Relaxed structures from a DFT study of these cases:
- I in place of one Ru atom in the top plane of the Ru(0001) surface
- I in place of one Ru atom 2.1 Å below the Ru(0001) surface
- I in place of one Ru atom 4.2 Å below the Ru(0001) surface

They can include metastable forms, forms that only their symmetry keeps from distorting, and reference structures, such as a clean host or a free molecule. Many lattices were held, and may come from another functional. Learned potentials proposed many of the starting structures, and made any amorphous part.

A slab (1 I and 53 Ru atoms), relaxed in rev-vdW-DF2 with the first 18 atoms held:
54
Lattice="8.127 0 0 -4.0635 7.0382 0 0 0 24.2" pbc="T T F"
Ru 0 1.564 5.5
Ru 2.709 1.564 5.5
Ru 5.418 1.564 5.5
Ru -1.355 3.91 5.5
Ru 1.354 3.91 5.5
Ru 4.064 3.91 5.5
Ru -2.709 6.256 5.5
Ru 0 6.256 5.5
Ru 2.709 6.256 5.5
Ru 1.355 0.782 7.637
Ru 4.064 0.782 7.637
Ru 6.772 0.782 7.637
Ru 0 3.128 7.637
Ru 2.709 3.128 7.637
Ru 5.418 3.128 7.637
Ru -1.355 5.474 7.637
Ru 1.355 5.474 7.637
Ru 4.064 5.474 7.637
Ru 0 1.564 9.767
Ru 2.709 1.564 9.767
Ru 5.418 1.564 9.754
Ru -1.355 3.91 9.754
Ru 1.354 3.908 9.753
Ru 4.064 3.91 9.754
Ru -2.709 6.256 9.767
Ru -0.001 6.257 9.753
Ru 2.71 6.257 9.753
Ru 1.354 0.782 11.935
Ru 4.067 0.783 11.921
Ru 6.769 0.783 11.921
Ru -0.003 3.131 11.921
Ru 2.712 3.131 11.921
Ru 5.418 3.128 11.927
Ru -1.353 5.47 11.921
Ru 1.355 5.474 11.923
Ru 4.062 5.47 11.921
Ru 5.418 1.588 14.04
Ru -1.375 3.898 14.039
Ru 1.354 3.912 14.049
Ru 4.084 3.898 14.04
Ru 0.002 6.255 14.049
Ru 2.706 6.255 14.049
Ru -0.003 1.566 14.069
Ru 2.712 1.566 14.069
Ru -2.709 6.252 14.069
Ru 4.03 0.727 16.125
Ru 6.806 0.727 16.126
Ru 1.354 0.782 16.138
Ru 0.065 3.125 16.127
Ru 2.644 3.127 16.125
Ru -1.324 5.532 16.127
Ru 1.353 5.474 16.092
Ru 4.032 5.53 16.125
I 5.442 3.136 17.403

A slab (1 I and 53 Ru atoms), relaxed in rev-vdW-DF2 with the first 18 atoms held:
54
Lattice="8.127 0 0 -4.0635 7.0382 0 0 0 24.2" pbc="T T F"
Ru 0 1.564 5.5
Ru 2.709 1.564 5.5
Ru 5.418 1.564 5.5
Ru -1.355 3.91 5.5
Ru 1.354 3.91 5.5
Ru 4.064 3.91 5.5
Ru -2.709 6.256 5.5
Ru 0 6.256 5.5
Ru 2.709 6.256 5.5
Ru 1.355 0.782 7.637
Ru 4.064 0.782 7.637
Ru 6.772 0.782 7.637
Ru 0 3.128 7.637
Ru 2.709 3.128 7.637
Ru 5.418 3.128 7.637
Ru -1.355 5.474 7.637
Ru 1.355 5.474 7.637
Ru 4.064 5.474 7.637
Ru 0.003 1.567 9.751
Ru 2.706 1.567 9.751
Ru 5.418 1.564 9.779
Ru -1.35 3.911 9.751
Ru 1.354 3.91 9.763
Ru 4.059 3.911 9.751
Ru -2.709 6.256 9.752
Ru 0.001 6.252 9.751
Ru 2.708 6.252 9.751
Ru 1.355 0.778 11.919
Ru 4.031 0.764 11.89
Ru 6.805 0.763 11.89
Ru -0.004 3.126 11.921
Ru 2.713 3.126 11.921
Ru 5.418 3.166 11.89
Ru -1.358 5.477 11.919
Ru 1.354 5.479 11.921
Ru 4.067 5.476 11.919
Ru 0.068 1.573 14.088
Ru 2.64 1.573 14.087
I 5.418 1.565 14.116
Ru 1.354 3.911 14.086
Ru -1.313 3.966 14.088
Ru 4.022 3.966 14.088
Ru -0.027 6.193 14.087
Ru 2.736 6.193 14.087
Ru -2.709 6.257 14.083
Ru 3.993 0.742 16.21
Ru 6.843 0.742 16.211
Ru 1.354 0.796 16.16
Ru 0.01 3.135 16.157
Ru 2.698 3.135 16.157
Ru 5.418 3.211 16.211
Ru -1.343 5.468 16.16
Ru 1.354 5.463 16.157
Ru 4.051 5.468 16.16

A slab (1 I and 53 Ru atoms), relaxed in rev-vdW-DF2 with the first 18 atoms held:
54
Lattice="8.127 0 0 -4.0635 7.0382 0 0 0 24.2" pbc="T T F"
Ru 0 1.564 5.5
Ru 2.709 1.564 5.5
Ru 5.418 1.564 5.5
Ru -1.355 3.91 5.5
Ru 1.354 3.91 5.5
Ru 4.064 3.91 5.5
Ru -2.709 6.256 5.5
Ru 0 6.256 5.5
Ru 2.709 6.256 5.5
Ru 1.355 0.782 7.637
Ru 4.064 0.782 7.637
Ru 6.772 0.782 7.637
Ru 0 3.128 7.637
Ru 2.709 3.128 7.637
Ru 5.418 3.128 7.637
Ru -1.355 5.474 7.637
Ru 1.355 5.474 7.637
Ru 4.064 5.474 7.637
Ru 2.709 1.525 9.723
Ru 1.32 3.93 9.723
Ru 4.098 3.93 9.723
Ru 0.006 1.568 9.764
Ru 5.412 1.568 9.764
Ru -1.354 3.909 9.764
Ru 2.709 6.249 9.764
Ru -2.709 6.257 9.765
Ru 0.001 6.257 9.765
Ru 6.773 0.782 11.95
I 2.71 3.129 11.939
Ru 1.31 0.719 11.964
Ru 4.11 0.719 11.964
Ru -0.077 3.121 11.964
Ru 5.497 3.121 11.964
Ru -1.353 5.475 11.97
Ru 1.323 5.546 11.964
Ru 4.097 5.545 11.964
Ru -0.002 1.563 14.117
Ru 5.423 1.564 14.117
Ru -1.353 3.917 14.137
Ru -2.702 6.253 14.137
Ru -0.004 6.254 14.137
Ru 2.711 6.26 14.117
Ru 2.711 1.541 14.173
Ru 1.336 3.922 14.173
Ru 4.085 3.922 14.174
Ru 1.348 0.779 16.199
Ru 4.072 0.779 16.199
Ru 6.774 0.783 16.177
Ru -0.005 3.123 16.199
Ru 2.71 3.128 16.2
Ru 5.425 3.123 16.199
Ru -1.353 5.474 16.187
Ru 1.357 5.482 16.199
Ru 4.063 5.482 16.199
